Relaxed surfaces of NaAlTe2 (I4/mcm)

Miller indices refer to the conventional cell with roughly a = 8.2 Å, c = 6.7 Å. A slab's termination, or an adsorbate's site, needn't be the most stable one. Unless it was free, the lattice is the bulk crystal's, which may come from another functional.

A (110) slab (16 Al, 16 Na and 32 Te atoms), relaxed in r2SCAN+rVV10 with the first 24 atoms held:
64
Lattice="6.8228 0 0 0 11.5961 0 0 0 38.0122" pbc="T T F"
Te 0 0.884 16.107
Al 1.706 2.899 16.107
Al 5.117 2.899 16.107
Te 0 4.914 16.107
Te 3.411 6.682 16.107
Al 1.706 8.697 16.107
Al 5.117 8.697 16.107
Te 3.411 10.712 16.107
Te 3.411 2.899 18.122
Te 0 8.697 18.122
Na 1.706 0 19.006
Na 5.117 0 19.006
Na 1.706 5.798 19.006
Na 5.117 5.798 19.006
Te 0 2.899 19.89
Te 3.411 8.697 19.89
Te 3.411 0.884 21.905
Al 1.706 2.899 21.905
Al 5.117 2.899 21.905
Te 3.411 4.914 21.905
Te 0 6.682 21.905
Al 1.706 8.697 21.905
Al 5.117 8.697 21.905
Te 0 10.712 21.905
Na 5.117 0 8.027
Na 5.117 5.798 8.027
Te 6.645 2.899 8.204
Te 3.589 8.697 8.204
Al 1.592 2.899 10.196
Al 1.82 8.697 10.196
Te 3.322 0.914 10.335
Al 5.044 2.899 10.327
Te 3.322 4.884 10.335
Te 0.089 6.712 10.335
Al 5.19 8.697 10.327
Te 0.089 10.683 10.335
Te 6.8 2.899 12.284
Te 3.434 8.697 12.284
Na 1.706 0 13.225
Na 5.117 0 13.208
Na 1.706 5.798 13.225
Na 5.117 5.798 13.208
Te 3.409 2.899 14.096
Te 0.002 8.697 14.096
Te 6.821 2.899 23.917
Te 3.413 8.697 23.917
Na 1.706 0 24.804
Na 5.117 0 24.787
Na 1.706 5.798 24.804
Na 5.117 5.798 24.787
Te 3.389 2.899 25.728
Te 0.022 8.697 25.728
Te 6.734 0.914 27.677
Al 1.633 2.899 27.685
Te 6.734 4.884 27.677
Te 3.501 6.712 27.677
Al 1.779 8.697 27.685
Te 3.501 10.683 27.677
Al 5.003 2.899 27.816
Al 5.231 8.697 27.816
Te 3.234 2.899 29.808
Te 0.177 8.697 29.808
Na 1.706 0 29.985
Na 1.706 5.798 29.985

A (100) slab (10 Al, 10 Na and 20 Te atoms), relaxed in r2SCAN+rVV10 with the first 12 atoms held:
40
Lattice="6.8228 0 0 0 8.1997 0 0 0 34.0691" pbc="T T F"
Te 0 2.675 14.36
Te 3.411 5.525 14.36
Te 3.411 1.425 15.61
Te 0 6.775 15.61
Al 1.706 0 17.035
Al 5.117 0 17.035
Na 1.706 4.1 17.035
Na 5.117 4.1 17.035
Te 0 1.425 18.459
Te 3.411 6.775 18.459
Te 3.411 2.675 19.71
Te 0 5.525 19.71
Te 3.411 1.533 7.311
Te 0 6.667 7.311
Al 1.706 0 8.614
Al 5.117 0 8.614
Na 1.706 4.1 9.08
Na 5.117 4.1 9.08
Te 0 1.426 10.08
Te 3.411 6.773 10.08
Te 3.411 2.646 11.547
Te 0 5.554 11.547
Na 1.706 0 12.877
Na 5.117 0 12.877
Al 1.706 4.1 12.952
Al 5.117 4.1 12.952
Al 1.706 4.1 21.118
Al 5.117 4.1 21.118
Na 1.706 0 21.193
Na 5.117 0 21.193
Te 0 2.646 22.522
Te 3.411 5.554 22.522
Te 3.411 1.426 23.989
Te 0 6.773 23.989
Na 1.706 4.1 24.989
Na 5.117 4.1 24.989
Al 1.706 0 25.455
Al 5.117 0 25.455
Te 0 1.533 26.758
Te 3.411 6.667 26.758
